Relaxed point defects in Ag2BeSnTe4 (I-42m)

Each is one defect in a periodic cell, named by the atoms that it adds and removes. Nearby atoms may have rearranged, and its site needn't be the most stable one. Unless it was free, the lattice is the bulk crystal's, which may come from another functional.

Be in place of one Te atom (Ag12Be7Sn6Te23, charge -2), relaxed in r2SCAN+rVV10:
48
Lattice="9.0791 3.0264 6.5066 3.0264 9.0791 -6.5066 -3.0264 9.0791 6.5066" pbc="T T T"
Be 2.836 9.294 -5.979
Ag 3.624 11.033 -4.369
Ag 3.012 6.072 -3.223
Ag 5.489 9.423 -3.18
Te 4.594 12.744 -2.072
Te 1.315 10.797 -1.582
Te 7.453 10.696 -1.532
Te 1.468 4.618 -1.43
Te 4.623 7.444 -1.44
Sn 3.259 15.143 -0.257
Be 5.969 12.047 -0.168
Sn 2.891 9.114 0.026
Be 0.051 5.927 0.091
Be 6.071 6.064 0.064
Sn 9.094 9.135 0.094
Be 0.075 12.134 0.07
Te 1.394 13.653 1.449
Te 4.713 4.638 1.503
Te 4.707 10.709 1.495
Te 7.047 13.679 1.493
Te 1.329 7.385 1.648
Te 7.444 7.402 1.63
Te 4.36 17.365 1.566
Te 10.51 10.836 1.829
Ag 3.231 12.431 3.056
Ag 5.943 15.68 3.232
Ag 2.904 5.781 3.333
Ag 5.901 8.969 3.33
Ag 8.65 12.311 3.341
Ag 0.081 9.188 3.368
Ag 9.029 6.006 3.455
Te 1.946 10.658 4.793
Te 4.156 7.66 5.035
Te 4.517 13.952 4.958
Te 7.842 16.66 5.045
Te 7.647 10.324 5.055
Te 7.651 4.349 5.198
Te -1.658 8.247 5.402
Sn 5.938 6.089 6.543
Be 2.982 9.298 6.511
Sn 6.142 12.199 6.518
Sn 0.039 11.841 6.589
Be -0.928 9.601 7.392
Te 4.538 10.494 8.073
Te 7.742 13.857 8.116
Te 7.946 7.345 8.152
Ag 6.163 8.867 9.56
Ag 3.077 12.116 9.778

Be in place of one Te atom (Ag12Be7Sn6Te23, charge -4), loosely relaxed in r2SCAN+rVV10:
48
Lattice="9.0791 3.0264 6.5066 3.0264 9.0791 -6.5066 -3.0264 9.0791 6.5066" pbc="T T T"
Ag 3.501 11.473 -3.587
Ag 5.445 9.51 -3.493
Te 4.619 13.29 -1.66
Te 1.473 4.786 -1.642
Te 7.381 10.744 -1.635
Te 1.421 10.776 -1.623
Te 4.74 7.562 -1.501
Be 11.832 11.985 -0.107
Be 6.03 12.111 -0.106
Be 0.079 5.985 -0.033
Sn 2.971 9.116 0.24
Sn 3.107 15.084 0.224
Be 1.514 1.388 1.129
Te 4.672 4.623 1.413
Te 7.409 7.401 1.543
Te 1.296 7.206 1.625
Te 10.618 10.79 1.557
Te 4.84 10.875 1.561
Te 7.093 13.333 1.646
Te 1.175 13.351 1.56
Te 4.573 17.3 1.666
Ag 5.902 15.379 3.125
Ag 3.128 12.279 3.185
Ag 0.148 15.322 3.206
Ag 3.126 5.932 3.325
Ag 0.054 9.049 3.256
Ag 5.975 9.027 3.292
Ag 8.941 12.154 3.35
Te 1.815 10.489 4.837
Te 7.757 16.547 4.902
Te 7.692 10.351 5.035
Te 4.478 13.838 5
Te 7.664 4.525 5.087
Te 4.385 7.633 5.096
Te -1.646 7.848 5.129
Sn -0.049 11.985 6.378
Be 9.096 15.104 6.395
Sn 6.004 18.162 6.436
Be 3.01 9.129 6.482
Be 3.012 15.133 6.453
Sn 6.106 12.097 6.646
Sn 6.023 6.089 6.982
Te 7.847 13.859 8.044
Te 4.406 10.346 8.105
Te 8.212 7.665 8.214
Ag 6.314 9.033 9.69
Ag 3.093 12.173 9.739
Ag 6.092 15.136 9.788

Be in place of one Te atom (Ag12Be7Sn6Te23, charge -1, atomic moments summing to 0.7 μB), relaxed in r2SCAN+rVV10:
48
Lattice="9.0791 3.0264 6.5066 3.0264 9.0791 -6.5066 -3.0264 9.0791 6.5066" pbc="T T T"
Ag 3.598 11.022 -4.428
Ag 3.049 6.113 -3.24
Ag 5.57 9.61 -3.141
Te 4.609 12.73 -2.059
Te 1.324 10.772 -1.581
Te 4.666 7.515 -1.491
Te 7.533 10.764 -1.483
Te 1.499 4.662 -1.446
Sn 3.241 15.093 -0.222
Be 5.958 12.041 -0.12
Be 6.084 6.086 0.017
Sn 2.875 9.08 0.038
Be 0.043 5.937 0.076
Sn 9.107 9.119 0.131
Be 0.08 12.111 0.071
Be 11.883 12.275 0.458
Te 4.728 4.673 1.483
Te 4.683 10.671 1.501
Te 1.396 13.621 1.485
Te 7.028 13.689 1.514
Te 7.434 7.406 1.627
Te 4.333 17.321 1.582
Te 1.318 7.359 1.661
Te 10.5 10.863 1.845
Ag 3.227 12.388 3.083
Ag 2.921 5.761 3.334
Ag 5.887 8.964 3.349
Ag 5.972 15.693 3.273
Ag 9.067 6.06 3.44
Ag 0.061 9.172 3.36
Ag 8.63 12.326 3.355
Te 1.885 10.661 4.818
Te 4.528 13.933 4.945
Te 4.146 7.645 5.037
Te 7.641 10.32 5.042
Te 7.862 16.681 5.074
Te 7.669 4.391 5.166
Te -1.652 8.185 5.427
Sn 5.913 6.072 6.545
Be 2.956 9.287 6.515
Sn 6.143 12.187 6.508
Sn 0.02 11.887 6.607
Be -0.908 9.562 7.394
Te 7.935 7.321 8.116
Te 4.517 10.493 8.057
Te 7.733 13.842 8.115
Ag 6.082 8.777 9.479
Ag 3.109 12.158 9.753

Be in place of one Sn atom (Ag12Be7Sn5Te24, charge -2), relaxed in r2SCAN+rVV10:
48
Lattice="9.0791 3.0264 6.5066 3.0264 9.0791 -6.5066 -3.0264 9.0791 6.5066" pbc="T T T"
Be 3.029 9.074 -6.476
Ag 3.109 6.128 -3.179
Ag 5.983 8.99 -3.164
Ag 3.002 12.03 -3.155
Te 1.358 4.704 -1.554
Te 7.421 10.733 -1.558
Te 4.729 13.501 -1.557
Te 1.542 10.587 -1.355
Te 4.511 7.589 -1.346
Sn 3.017 3.033 -0.015
Be 0.06 6.14 0.046
Be 5.957 6.143 -0.026
Be 3.024 9.096 0.007
Be 0.1 12.014 -0.014
Be 5.987 12.029 0.044
Sn 3.03 15.106 -0.01
Te 1.517 7.595 1.328
Te 4.519 10.596 1.338
Te 4.666 4.681 1.542
Te 7.432 7.44 1.524
Te 7.456 13.419 1.546
Te 4.658 16.787 1.543
Te 1.393 1.363 1.556
Te 10.724 10.727 1.552
Te 1.361 13.503 1.551
Ag 5.972 9.159 3.145
Ag 2.936 6.147 3.15
Ag 0.078 9.006 3.17
Ag 3.092 12.039 3.164
Ag 6.043 15.084 3.225
Ag 9.072 6.047 3.254
Ag 9.153 12.161 3.374
Te 4.387 7.718 4.939
Te 1.657 10.447 4.942
Te 7.672 10.42 4.943
Te 7.696 4.395 4.983
Te -1.639 7.732 4.957
Te 4.313 13.791 4.953
Te 7.739 16.432 4.955
Sn 6.041 12.141 6.449
Sn 6.036 6.077 6.539
Be 3.02 9.07 6.506
Sn 6.078 18.145 6.471
Te 4.438 10.434 8.024
Te 7.703 13.747 8.041
Te 7.773 7.684 8.054
Ag 3.04 12.083 9.731
Ag 6.088 9.04 9.77

Be in place of one Sn atom (Ag12Be7Sn5Te24, charge -1, atomic moments summing to 0.7 μB), relaxed in r2SCAN+rVV10:
48
Lattice="9.0791 3.0264 6.5066 3.0264 9.0791 -6.5066 -3.0264 9.0791 6.5066" pbc="T T T"
Be 3.026 9.071 -6.49
Ag 3.132 6.176 -3.197
Ag 5.944 8.959 -3.18
Ag 2.985 12.028 -3.166
Te 1.405 4.723 -1.565
Te 7.41 10.682 -1.574
Te 4.712 13.473 -1.57
Te 1.541 10.583 -1.358
Te 4.507 7.59 -1.309
Be 0.076 6.142 0.032
Be 5.969 6.131 -0.005
Be 3.023 9.109 0.024
Be 0.085 12.02 -0.008
Be 5.991 12.007 0.028
Sn 3.024 15.116 -0.01
Te 1.524 7.603 1.333
Te 4.518 10.597 1.349
Te 1.384 1.368 1.545
Te 7.425 7.45 1.545
Te 10.712 10.74 1.545
Te 7.445 13.414 1.528
Te 1.36 13.499 1.549
Te 4.665 16.782 1.541
Te 4.661 4.679 1.555
Ag 2.907 6.13 3.159
Ag 0.075 9.005 3.178
Ag 5.972 9.177 3.172
Ag 3.097 12.06 3.167
Ag 6.05 15.085 3.227
Ag 9.088 6.075 3.263
Ag 9.135 12.175 3.369
Te -1.638 7.731 4.949
Te 4.383 7.705 4.925
Te 1.675 10.443 4.929
Te 7.68 10.436 4.943
Te 7.704 4.397 4.966
Te 4.317 13.798 4.954
Te 7.744 16.432 4.953
Sn 6.044 6.07 6.53
Be 3.023 9.072 6.503
Sn 0.015 12.097 6.49
Sn 6.026 12.15 6.47
Sn 6.083 18.123 6.482
Te 7.778 7.692 8.043
Te 4.434 10.429 8.029
Te 7.707 13.743 8.049
Ag 3.026 12.076 9.748
Ag 6.09 9.041 9.77

Sn in place of one Ag atom (Ag11Be6Sn7Te24, charge +1), relaxed in r2SCAN+rVV10:
48
Lattice="9.0791 3.0264 6.5066 3.0264 9.0791 -6.5066 -3.0264 9.0791 6.5066" pbc="T T T"
Sn 3.035 12.162 -3.268
Te 4.715 7.279 -1.553
Te 1.26 10.723 -1.62
Te 7.464 10.754 -1.582
Te 4.817 13.501 -1.556
Te 1.302 4.714 -1.548
Be 0.09 6.099 0.026
Sn 3.141 9.015 0.029
Sn 9.057 9.066 -0.007
Be 6.074 11.947 -0.008
Sn 2.911 15.234 -0.022
Be 11.958 12.12 0.097
Te 1.347 7.442 1.55
Te 1.39 13.411 1.516
Te 7.254 13.401 1.496
Te 4.683 16.798 1.54
Te 1.452 1.3 1.583
Te 4.757 4.656 1.563
Te 7.428 7.408 1.553
Te 10.703 10.691 1.586
Te 4.713 10.785 1.557
Ag 3.086 6.089 3.157
Ag -0.014 9.106 3.224
Ag 6.053 9.068 3.242
Ag 8.953 12.06 3.175
Ag 0.008 15.054 3.216
Ag 6.033 15.12 3.245
Ag 3.022 12.086 3.314
Ag 3.073 18.07 3.368
Te 4.287 7.797 4.922
Te 7.684 16.498 4.939
Te 7.797 4.362 4.958
Te -1.762 7.951 5.008
Te 1.665 10.388 4.963
Te 7.733 10.383 4.989
Te 4.375 13.785 4.97
Sn 5.954 6.013 6.449
Sn 0.075 12.205 6.406
Be 3.002 9.076 6.539
Sn 6.047 12.095 6.471
Be 3.072 15.104 6.547
Be 9.047 15.228 6.492
Te 4.426 10.384 8.026
Te 7.765 13.769 7.958
Te 7.681 7.912 8.12
Ag 3.138 12.081 9.743
Ag 6.097 15.097 9.709
Ag 6.019 9.196 9.926

Sn in place of one Be atom (Ag12Be5Sn7Te24, charge +2), loosely relaxed in r2SCAN+rVV10:
48
Lattice="9.0791 3.0264 6.5066 3.0264 9.0791 -6.5066 -3.0264 9.0791 6.5066" pbc="T T T"
Ag 3.007 12.133 -3.184
Te 1.305 4.701 -1.532
Te 4.682 7.427 -1.525
Te 1.36 10.743 -1.533
Te 7.461 10.777 -1.523
Te 4.743 13.449 -1.538
Be 6.061 6.055 0.007
Sn 3.034 9.106 0.002
Be 0.002 12.09 0.013
Be 6.062 12.084 0.041
Sn 3.111 15.046 0.061
Te 4.68 4.74 1.537
Te 1.415 7.418 1.515
Te 7.376 7.445 1.532
Te 4.666 10.751 1.544
Te 1.38 13.457 1.532
Te 7.46 13.455 1.541
Te 4.708 16.769 1.539
Te 1.579 1.501 1.712
Te 10.615 10.542 1.713
Ag 0.071 9.119 3.165
Ag 6.025 9.104 3.241
Ag 6.064 15.088 3.24
Ag 3.024 6.065 3.279
Ag 3.015 12.099 3.278
Ag 9.036 12.117 3.334
Ag 0.086 15.017 3.351
Ag 3.156 18.078 3.358
Te 7.516 4.599 4.762
Te -1.518 7.536 4.769
Te 4.324 7.797 4.943
Te 7.668 10.431 4.98
Te 1.627 10.452 4.967
Te 4.372 13.781 4.957
Te 7.714 16.46 4.956
Sn 0.064 12.223 6.44
Sn 5.992 18.064 6.443
Sn 9.064 3.054 6.503
Sn 5.923 6.18 6.547
Be 2.993 9.12 6.527
Be 9.06 9.128 6.532
Sn 6.038 12.136 6.478
Te 7.745 7.668 8.031
Te 4.425 10.45 8.017
Te 7.706 13.752 8.025
Ag 2.973 12.045 9.642
Ag 5.986 8.962 9.674
Ag 6.11 15.209 9.654

Sn in place of one Be atom (Ag12Be5Sn7Te24, charge +1, atomic moments summing to 0.7 μB), relaxed in r2SCAN+rVV10:
48
Lattice="9.0791 3.0264 6.5066 3.0264 9.0791 -6.5066 -3.0264 9.0791 6.5066" pbc="T T T"
Ag 2.999 12.137 -3.188
Te 4.699 7.424 -1.551
Te 1.307 4.694 -1.532
Te 1.365 10.743 -1.528
Te 7.481 10.775 -1.504
Te 4.769 13.411 -1.539
Sn 3.103 3.172 -0.041
Sn 3.049 9.089 -0.007
Be 0.012 12.095 0.016
Be 6.088 12.071 0.045
Sn 3.152 15.029 0.045
Te 4.707 4.775 1.54
Te 1.406 7.422 1.515
Te 7.341 7.419 1.532
Te 4.669 10.754 1.545
Te 1.38 13.47 1.532
Te 7.456 13.47 1.539
Te 4.706 16.785 1.548
Te 1.643 1.582 1.73
Te 10.533 10.502 1.726
Ag 0.064 9.128 3.177
Ag 6.026 9.102 3.249
Ag 6.053 15.089 3.242
Ag 3.014 6.058 3.279
Ag 2.997 12.096 3.273
Ag 9.023 12.13 3.343
Ag 0.065 15.038 3.339
Ag 3.161 18.106 3.36
Te 7.468 4.637 4.739
Te -1.422 7.435 4.744
Te 4.294 7.812 4.936
Te 7.671 10.43 4.988
Te 1.621 10.459 4.982
Te 4.371 13.767 4.954
Te 7.714 16.449 4.963
Sn 5.927 6.18 6.508
Sn -3.009 9.084 6.493
Be 2.98 9.124 6.527
Be 9.063 9.108 6.534
Sn 6.036 12.127 6.492
Be 3.032 15.135 6.498
Sn 5.981 18.047 6.466
Te 7.725 7.672 8.029
Te 4.404 10.448 8.022
Te 7.712 13.761 8.026
Ag 2.958 12.046 9.639
Ag 6.103 15.215 9.647
Ag 5.964 8.965 9.678

Pd in place of one Ag atom (Ag11Be6PdSn6Te24, charge +1, atomic moments summing to 1.4 μB), relaxed in r2SCAN+rVV10:
48
Lattice="9.0791 3.0264 6.5066 3.0264 9.0791 -6.5066 -3.0264 9.0791 6.5066" pbc="T T T"
Ag 6.001 9.122 -3.267
Pd 3.02 12.119 -3.252
Te 1.374 4.687 -1.552
Te 1.41 10.808 -1.611
Te 7.421 10.755 -1.565
Te 4.607 13.414 -1.582
Te 4.687 7.417 -1.547
Be 0.039 6.024 0.031
Be 6.065 6.062 0.018
Sn 3.029 9.08 -0.019
Sn 9.069 9.09 -0.009
Be 0.01 12.143 -0.005
Be 6.035 12.068 0
Be 12.061 12.129 0.046
Sn 3 15.158 -0.003
Te 4.7 4.668 1.541
Te 1.396 7.418 1.541
Te 7.443 7.426 1.541
Te 4.67 10.718 1.536
Te 1.39 13.483 1.528
Te 7.393 13.474 1.525
Te 4.641 16.819 1.543
Te 1.307 1.461 1.587
Te 10.704 10.731 1.555
Ag -0.009 9.053 3.238
Ag 0.013 15.138 3.236
Ag 6.032 15.146 3.228
Ag 3.007 5.993 3.277
Ag 6.059 9.073 3.268
Ag 3.013 12.088 3.258
Ag 9.066 12.13 3.284
Te 4.378 13.774 4.949
Te 7.71 4.387 4.958
Te 4.363 7.697 4.954
Te -1.688 7.757 4.989
Te 1.655 10.42 4.967
Te 7.731 10.43 4.98
Te 7.694 16.502 4.952
Sn 6.037 6.025 6.487
Be 3.025 9.081 6.526
Sn 0.016 12.122 6.486
Sn 6.067 12.145 6.487
Te 4.474 10.427 8.028
Te 7.744 13.765 8.02
Te 7.753 7.628 8.091
Ag 3.064 12.072 9.719
Ag 6.097 9.058 9.772
Ag 6.069 15.114 9.754

Pd in place of one Ag atom (Ag11Be6PdSn6Te24, charge -1), relaxed in r2SCAN+rVV10:
48
Lattice="9.0791 3.0264 6.5066 3.0264 9.0791 -6.5066 -3.0264 9.0791 6.5066" pbc="T T T"
Be 3.004 9.12 -6.439
Ag 3.041 6.104 -3.281
Pd 2.909 11.858 -3.257
Te 1.247 10.727 -1.602
Te 4.473 13.211 -1.636
Te 1.374 4.741 -1.52
Te 4.686 7.448 -1.524
Te 7.449 10.798 -1.549
Sn 3.115 15.164 -0.055
Sn 3.006 3.002 0.008
Be 6.037 6.071 0.029
Sn 2.944 9.099 -0.034
Sn 9.072 9.096 -0.009
Be 5.997 12.065 -0.032
Be 0.016 12.154 0.018
Be -0.02 5.984 0.09
Te 4.678 4.677 1.531
Te 7.435 7.419 1.547
Te 4.666 10.695 1.526
Te 1.402 13.536 1.502
Te 7.368 13.463 1.488
Te 1.363 1.384 1.624
Te 1.373 7.377 1.558
Te 10.674 10.774 1.562
Te 4.742 16.856 1.555
Ag 3.06 12.171 3.22
Ag 2.88 5.841 3.314
Ag 5.942 8.966 3.271
Ag 0.056 9.09 3.259
Ag 8.883 12.017 3.305
Ag 6.118 15.174 3.257
Ag 3.079 18.165 3.294
Te 4.249 7.618 4.942
Te 7.724 4.423 4.997
Te -1.653 7.805 5.012
Te 7.608 10.314 5.028
Te 1.715 10.49 4.956
Te 4.398 13.836 4.963
Te 7.764 16.554 4.971
Sn 6.022 6.082 6.522
Be 3.038 9.111 6.513
Sn 6.074 12.164 6.498
Te 4.471 10.449 8.021
Te 7.75 7.572 8.144
Te 7.76 13.797 8.05
Ag 3.103 12.129 9.719
Ag 6.162 9.119 9.767
Ag 6.098 15.145 9.787

Pd in place of one Ag atom (Ag11Be6PdSn6Te24, atomic moments summing to 0.7 μB), relaxed in r2SCAN+rVV10:
48
Lattice="9.0791 3.0264 6.5066 3.0264 9.0791 -6.5066 -3.0264 9.0791 6.5066" pbc="T T T"
Be 3.025 9.123 -6.452
Pd 3.031 12.101 -3.243
Te 7.436 10.747 -1.564
Te 1.404 10.862 -1.631
Te 4.618 13.342 -1.607
Te 1.366 4.69 -1.54
Te 4.687 7.425 -1.542
Be 6.053 6.06 0.009
Sn 2.996 9.094 -0.039
Sn 9.081 9.098 -0.003
Be 0.006 12.15 -0.009
Be 6.045 12.057 -0.005
Sn 3.038 15.134 -0.045
Be -0.001 5.999 0.051
Te 4.689 4.673 1.529
Te 1.386 7.399 1.53
Te 7.45 7.42 1.534
Te 4.678 10.7 1.526
Te 1.392 13.49 1.518
Te 7.412 13.462 1.504
Te 4.683 16.791 1.514
Te 1.382 1.439 1.59
Te 10.73 10.741 1.555
Ag -0.015 9.032 3.234
Ag 3.013 12.077 3.232
Ag 0.018 15.127 3.247
Ag 6.041 15.116 3.222
Ag 3.03 18.16 3.244
Ag 2.987 5.973 3.282
Ag 6.071 9.068 3.264
Ag 9.083 12.135 3.29
Te 4.351 7.694 4.921
Te 1.644 10.425 4.942
Te 4.365 13.77 4.94
Te 7.719 4.401 4.974
Te -1.69 7.744 4.989
Te 7.727 10.44 4.978
Te 7.684 16.498 4.952
Sn 6.039 6.063 6.494
Be 3.018 9.083 6.497
Sn 0.004 12.1 6.495
Sn 6.047 12.133 6.483
Te 4.433 10.435 8.012
Te 7.742 13.753 8.01
Te 7.705 7.629 8.103
Ag 3.073 12.099 9.73
Ag 6.082 15.112 9.75
Ag 6.062 9.069 9.775

Pd in place of one Ag atom (Ag11Be6PdSn6Te24, charge +2, atomic moments summing to 0.7 μB), loosely relaxed in r2SCAN+rVV10:
48
Lattice="9.0791 3.0264 6.5066 3.0264 9.0791 -6.5066 -3.0264 9.0791 6.5066" pbc="T T T"
Ag 5.985 9.12 -3.267
Pd 3.02 12.138 -3.229
Te 1.389 4.677 -1.563
Te 7.428 10.74 -1.57
Te 1.413 10.829 -1.626
Te 4.616 13.391 -1.58
Te 4.69 7.41 -1.546
Be 0.048 6.018 0.019
Be 6.067 6.054 0.018
Sn 3.036 9.092 -0.016
Sn 9.068 9.077 0.003
Be 6.048 12.054 0.001
Be 12.061 12.131 0.047
Be 0.008 12.152 -0.003
Sn 2.996 15.153 0.001
Te 4.692 4.67 1.544
Te 1.397 7.422 1.532
Te 7.434 7.422 1.548
Te 4.679 10.72 1.543
Te 1.39 13.483 1.534
Te 7.391 13.48 1.526
Te 4.64 16.814 1.542
Te 1.307 1.479 1.594
Te 10.696 10.736 1.559
Ag -0.012 9.06 3.233
Ag 0.012 15.154 3.234
Ag 6.032 15.156 3.234
Ag 2.982 5.986 3.278
Ag 6.063 9.079 3.281
Ag 3.009 12.089 3.261
Ag 9.064 12.146 3.287
Te 4.354 7.689 4.931
Te 4.381 13.771 4.942
Te 7.7 16.505 4.948
Te 7.704 4.382 4.961
Te -1.682 7.76 4.979
Te 1.663 10.412 4.959
Te 7.741 10.435 4.974
Sn 6.028 6.027 6.487
Be 3.024 9.075 6.523
Sn 0.027 12.11 6.489
Sn 6.066 12.146 6.494
Te 4.476 10.419 8.026
Te 7.745 13.769 8.019
Te 7.748 7.619 8.089
Ag 3.058 12.072 9.717
Ag 6.101 9.062 9.773
Ag 6.058 15.113 9.759

One Te vacancy (Ag12Be6Sn6Te23), loosely relaxed in r2SCAN+rVV10:
47
Lattice="9.0791 3.0264 6.5066 3.0264 9.0791 -6.5066 -3.0264 9.0791 6.5066" pbc="T T T"
Ag 2.783 12.445 -2.83
Te 1.518 4.667 -1.483
Te 4.619 7.384 -1.546
Te 1.29 10.657 -1.523
Te 7.533 10.922 -1.504
Te 4.793 13.605 -1.508
Be 0.094 6.017 -0.069
Sn 3.013 9.06 0.029
Sn 9.055 9.072 0.011
Sn 2.955 15.134 -0.001
Be 6.026 12.123 0.062
Sn 2.741 2.749 0.413
Te 4.726 4.641 1.454
Te 7.4 7.407 1.501
Te 4.67 10.72 1.536
Te 10.748 10.741 1.544
Te 1.382 13.403 1.5
Te 4.481 16.966 1.47
Te 1.354 7.411 1.554
Te 7.346 13.557 1.599
Ag 3.165 6.083 3.145
Ag 9.175 6.204 3.246
Ag 6.068 9.065 3.242
Ag 9.011 12.095 3.187
Ag 0.029 15.062 3.168
Ag 5.934 15.356 3.166
Ag 0.092 9.181 3.257
Ag 3.039 12.104 3.291
Ag 3.324 18.017 3.657
Te 7.781 4.465 4.942
Te -1.666 7.715 4.856
Te 4.432 13.807 4.918
Te 7.714 16.531 4.939
Te 4.376 7.751 4.982
Te 7.731 10.414 4.957
Te 1.614 10.564 5.036
Be 8.696 20.805 6.14
Sn 5.996 6.024 6.486
Be 2.995 9.161 6.462
Sn 6.057 12.097 6.457
Be 3.017 15.099 6.48
Be 9.015 15.095 6.507
Te 7.892 7.499 7.927
Te 4.49 10.373 8.029
Te 7.665 13.743 8.047
Ag 6.234 8.891 9.622
Ag 3.171 12.157 9.644

One Te vacancy (Ag12Be6Sn6Te23), relaxed in HSE06:
47
Lattice="9.0791 3.0264 6.5066 3.0264 9.0791 -6.5066 -3.0264 9.0791 6.5066" pbc="T T T"
Ag 2.814 12.392 -2.869
Te 1.501 4.675 -1.462
Te 4.623 7.389 -1.528
Te 1.292 10.657 -1.508
Te 7.538 10.908 -1.484
Te 4.775 13.604 -1.485
Be 0.09 6.022 -0.06
Sn 3.014 9.06 0.016
Sn 9.048 9.06 -0.007
Sn 2.96 15.143 -0.006
Be 6.027 12.122 0.054
Sn 2.796 2.798 0.382
Te 4.745 4.66 1.454
Te 1.368 7.424 1.533
Te 7.411 7.416 1.49
Te 4.659 10.722 1.514
Te 10.708 10.702 1.528
Te 1.386 13.418 1.481
Te 4.495 16.949 1.472
Te 7.354 13.561 1.567
Ag 3.166 6.081 3.147
Ag 9.181 6.209 3.247
Ag 6.058 9.066 3.242
Ag 8.996 12.092 3.193
Ag 0.021 15.056 3.188
Ag 5.942 15.344 3.178
Ag 0.105 9.188 3.258
Ag 3.032 12.099 3.298
Ag 3.275 18.06 3.619
Te -1.662 7.71 4.886
Te 4.438 13.797 4.941
Te 7.773 4.451 4.966
Te 4.379 7.734 5.005
Te 7.721 10.413 4.982
Te 7.711 16.538 4.956
Te 1.634 10.545 5.057
Be 8.669 20.774 6.14
Sn 6.008 6.023 6.481
Be 3.001 9.153 6.473
Sn 6.058 12.098 6.456
Be 3.026 15.102 6.482
Be 9.016 15.102 6.504
Te 7.869 7.517 7.931
Te 4.495 10.39 8.011
Te 7.668 13.744 8.025
Ag 6.22 8.913 9.632
Ag 3.169 12.161 9.646

One Ag vacancy (Ag11Be6Sn6Te24), relaxed in r2SCAN+rVV10:
47
Lattice="3.0264 -9.0791 -6.5066 3.0264 9.0791 -6.5066 12.1055 24.211 0" pbc="T T T"
Te 10.74 10.714 -11.473
Te 16.773 22.877 -11.456
Ag 9.065 12.101 -9.784
Ag 12.097 15.137 -9.776
Ag 15.158 18.145 -9.756
Ag 8.994 5.937 -9.683
Ag 15.197 24.305 -9.653
Te 4.571 1.806 -8.123
Te 7.533 4.244 -8.112
Te 10.416 7.661 -8.053
Te 10.445 19.828 -8.054
Te 4.415 -4.389 -8.045
Te 4.367 7.699 -8.025
Te 7.698 10.441 -8.045
Te 10.437 13.757 -8.05
Te 13.751 16.504 -8.042
Te 13.789 22.554 -8.042
Be 3.075 2.993 -6.559
Sn 6.003 0.025 -6.523
Be 9.031 3.059 -6.543
Sn 6.077 6.027 -6.539
Be 3.061 9.127 -6.465
Be 9.071 9.067 -6.509
Sn 6.018 12.069 -6.477
Sn 12.125 12.112 -6.51
Be 9.075 15.145 -6.503
Sn 12.129 18.205 -6.482
Be 15.096 21.135 -6.467
Sn 12.107 24.193 -6.507
Te 4.401 -1.686 -4.96
Te 4.378 4.414 -4.975
Te 7.675 7.731 -4.96
Te 10.461 10.438 -4.975
Te 7.687 13.772 -4.973
Te 10.48 16.488 -4.965
Te 10.447 22.531 -4.97
Te 13.786 25.861 -4.995
Te 4.243 10.62 -4.89
Te 13.901 19.658 -4.891
Ag 5.968 9.179 -3.332
Ag 9.089 12.123 -3.268
Ag 12.188 21.125 -3.337
Ag 3.008 -0.034 -3.249
Ag 3.041 6.096 -3.243
Ag 9.074 18.118 -3.242
Te 10.747 19.528 -1.561
Te 4.702 7.471 -1.533
